Relaxed surfaces of SrMgCu10 (Pmmm)

Miller indices refer to the conventional cell with roughly a = 4.1 Å, b = 5.1 Å, c = 8.8 Å. A slab's termination, or an adsorbate's site, needn't be the most stable one. Unless it was free, the lattice is the bulk crystal's, which may come from another functional.

A (001) slab (20 Cu, 2 Mg and 2 Sr atoms), relaxed in r2SCAN with the first 11 atoms held:
24
Lattice="4.0402 0 0 0 4.9934 0 0 0 31.1009" pbc="T T F"
Cu 2.02 1.271 12.471
Cu 2.02 3.722 12.471
Cu 0 2.497 13.088
Sr 0 0 14.73
Cu 2.02 2.497 14.73
Cu 0 2.497 16.371
Cu 2.02 1.271 16.989
Cu 2.02 3.722 16.989
Cu 0 0 17.739
Cu 2.02 0 19.065
Mg 0 2.497 19.065
Cu 0 2.497 7.865
Cu 2.02 1.286 8.38
Cu 2.02 3.708 8.38
Cu 0 0 8.924
Cu 2.02 0 10.392
Mg 0 2.497 10.411
Cu 0 0 11.701
Cu 0 0 20.45
Cu 2.02 1.245 21.139
Cu 2.02 3.749 21.139
Cu 0 2.497 21.753
Cu 2.02 2.497 23.201
Sr 0 0 23.602

A (010) slab (30 Cu, 3 Mg and 3 Sr atoms), relaxed in r2SCAN with the first 12 atoms held:
36
Lattice="4.0402 0 0 0 8.6711 0 0 0 29.1092" pbc="T T F"
Sr 0 0 12.693
Cu 0 3.009 12.693
Cu 2.02 4.336 12.693
Cu 0 5.662 12.693
Cu 2.02 2.259 13.964
Cu 2.02 6.412 13.964
Cu 2.02 0 15.19
Cu 0 1.641 15.19
Mg 0 4.336 15.19
Cu 0 7.03 15.19
Cu 2.02 2.259 16.416
Cu 2.02 6.412 16.416
Sr 0 0 7.509
Cu 2.02 4.336 7.931
Cu 0 3.079 8.012
Cu 0 5.592 8.012
Cu 2.02 2.134 8.904
Cu 2.02 6.537 8.904
Cu 2.02 0 10.127
Cu 0 1.567 10.136
Cu 0 7.104 10.136
Mg 0 4.336 10.358
Cu 2.02 2.24 11.407
Cu 2.02 6.431 11.407
Cu 0 2.999 17.608
Cu 0 5.672 17.608
Cu 2.02 4.336 17.694
Sr 0 0 17.764
Cu 2.02 2.204 18.965
Cu 2.02 6.467 18.965
Mg 0 4.336 19.952
Cu 2.02 0 20.273
Cu 0 1.59 20.344
Cu 0 7.081 20.344
Cu 2.02 3.051 21.145
Cu 2.02 5.62 21.145

A (120) slab (50 Cu, 5 Mg and 5 Sr atoms), relaxed in r2SCAN with the first 14 atoms held:
60
Lattice="8.6711 0 0 0 9.4988 0 0 0 26.0194" pbc="T T F"
Cu 4.336 2.53 11.948
Cu 0 7.28 11.948
Cu 2.259 1.862 13.029
Cu 6.412 1.862 13.029
Sr 0 4.249 13.01
Cu 3.009 4.249 13.01
Cu 5.662 4.249 13.01
Cu 2.259 6.635 12.99
Cu 6.412 6.635 12.99
Cu 1.641 8.998 13.01
Mg 4.336 8.998 13.01
Cu 7.03 8.998 13.01
Cu 0 1.218 14.072
Cu 4.336 5.967 14.072
Cu 0 0.537 7.966
Sr 0 6.875 8.334
Cu 1.611 2.161 8.76
Cu 7.06 2.161 8.76
Cu 2.181 9.269 8.809
Cu 6.49 9.269 8.809
Cu 2.448 4.457 8.902
Cu 6.223 4.457 8.902
Cu 3.091 6.765 8.98
Cu 5.58 6.765 8.98
Mg 4.336 2.334 9.093
Cu 0 3.883 9.729
Cu 4.336 8.647 9.801
Cu 1.514 5.63 10.786
Cu 7.157 5.63 10.786
Sr 0 0.806 10.883
Cu 3.005 0.8 10.931
Cu 5.666 0.8 10.931
Cu 2.218 3.206 10.898
Cu 6.453 3.206 10.898
Cu 2.238 7.941 10.903
Cu 6.433 7.941 10.903
Mg 4.336 5.45 10.979
Mg 4.336 2.992 15.048
Cu 2.176 0.576 15.119
Cu 6.496 0.576 15.119
Cu 2.209 5.293 15.119
Cu 6.462 5.293 15.119
Cu 3.014 7.688 15.1
Cu 5.657 7.688 15.1
Cu 1.481 2.888 15.223
Cu 7.19 2.888 15.223
Sr 0 7.731 15.174
Cu 4.336 -0.001 16.029
Cu 0 4.67 16.29
Mg 4.336 6.093 16.967
Cu 3.027 1.725 17.087
Cu 5.645 1.725 17.087
Cu 2.231 4.063 17.18
Cu 6.44 4.063 17.18
Cu 1.603 6.41 17.23
Cu 7.068 6.41 17.23
Cu 2.339 8.738 17.175
Cu 6.332 8.738 17.175
Sr 0 1.586 17.702
Cu 4.336 3.51 17.991

A (001) slab (80 Cu, 8 Mg and 8 Sr atoms), relaxed in r2SCAN:
96
Lattice="6.4232 0 0 2.6812 12.5635 0 0 0 32.7422" pbc="T T F"
Sr 3.809 3.302 7.612
Sr 2.754 12.402 7.612
Cu 3.284 0.085 7.942
Cu 7.021 3.056 7.942
Cu 1.941 1.57 9.361
Cu 5.909 4.744 9.389
Cu 7.077 10.96 9.389
Cu 3.282 7.852 9.508
Cu 4.179 0.775 10.015
Cu 6.127 2.366 10.015
Cu 1.678 3.921 9.966
Cu 3.667 5.503 9.994
Cu 5.516 7.041 9.963
Cu 7.47 8.663 9.963
Cu 2.896 10.201 9.994
Cu 4.885 11.784 9.966
Cu 1.379 6.299 10.53
Cu 5.184 9.405 10.53
Cu 3.892 3.144 10.698
Cu 9.095 12.56 10.698
Mg 1.941 1.57 12.031
Cu 2.602 4.745 12.03
Mg 5.839 4.733 12.022
Cu 6.493 7.852 11.995
Cu 3.961 10.96 12.03
Mg 7.147 10.971 12.022
Cu 5.153 1.57 12.068
Mg 3.282 7.852 12.062
Cu 7.749 6.29 13.338
Cu 5.237 9.414 13.338
Cu 3.872 3.156 13.357
Cu 2.691 12.548 13.357
Cu 4.169 0.777 14.13
Cu 6.136 2.364 14.13
Cu 1.616 3.919 14.11
Cu 3.586 5.519 14.115
Cu 5.502 7.055 14.095
Cu 7.484 8.65 14.095
Cu 2.977 10.185 14.115
Cu 4.947 11.785 14.11
Cu 1.941 1.57 14.723
Cu 5.81 4.71 14.713
Cu 3.282 7.852 14.742
Cu 7.176 10.994 14.713
Cu 3.216 0 16.374
Sr 3.886 3.146 16.383
Cu 7.089 3.141 16.374
Cu 4.556 6.282 16.368
Sr 7.76 6.277 16.359
Sr 5.226 9.427 16.359
Cu 8.43 9.423 16.368
Sr 9.1 12.559 16.383
Cu 1.941 1.57 18.001
Cu 5.835 4.712 18.029
Cu 3.282 7.852 18.019
Cu 7.151 10.992 18.029
Cu 4.162 0.773 18.647
Cu 6.144 2.368 18.647
Cu 1.636 3.903 18.627
Cu 3.607 5.504 18.632
Cu 5.509 7.058 18.612
Cu 7.477 8.646 18.612
Cu 2.957 10.201 18.632
Cu 4.927 11.801 18.627
Cu 6.409 0.009 19.404
Cu 3.896 3.132 19.404
Cu 1.35 6.267 19.386
Cu 5.213 9.438 19.386
Mg 1.941 1.57 20.68
Cu 5.153 1.57 20.747
Cu 2.621 4.678 20.712
Mg 5.806 4.689 20.72
Mg 3.282 7.852 20.711
Cu 6.493 7.852 20.675
Cu 3.942 11.026 20.712
Mg 7.18 11.015 20.72
Cu 7.754 6.279 22.045
Cu 5.232 9.426 22.045
Cu 0.038 0.017 22.213
Cu 3.844 3.124 22.213
Cu 1.555 3.92 22.748
Cu 5.519 7.057 22.727
Cu 7.467 8.648 22.727
Cu 5.008 11.785 22.748
Cu 4.175 0.76 22.78
Cu 6.13 2.381 22.78
Cu 3.544 5.502 22.777
Cu 3.019 10.202 22.777
Cu 1.941 1.57 23.234
Cu 5.737 4.678 23.354
Cu 3.282 7.852 23.381
Cu 7.249 11.026 23.354
Cu 4.625 6.367 24.8
Cu 8.361 9.337 24.8
Sr 1.413 6.121 25.13
Sr 5.15 9.584 25.13
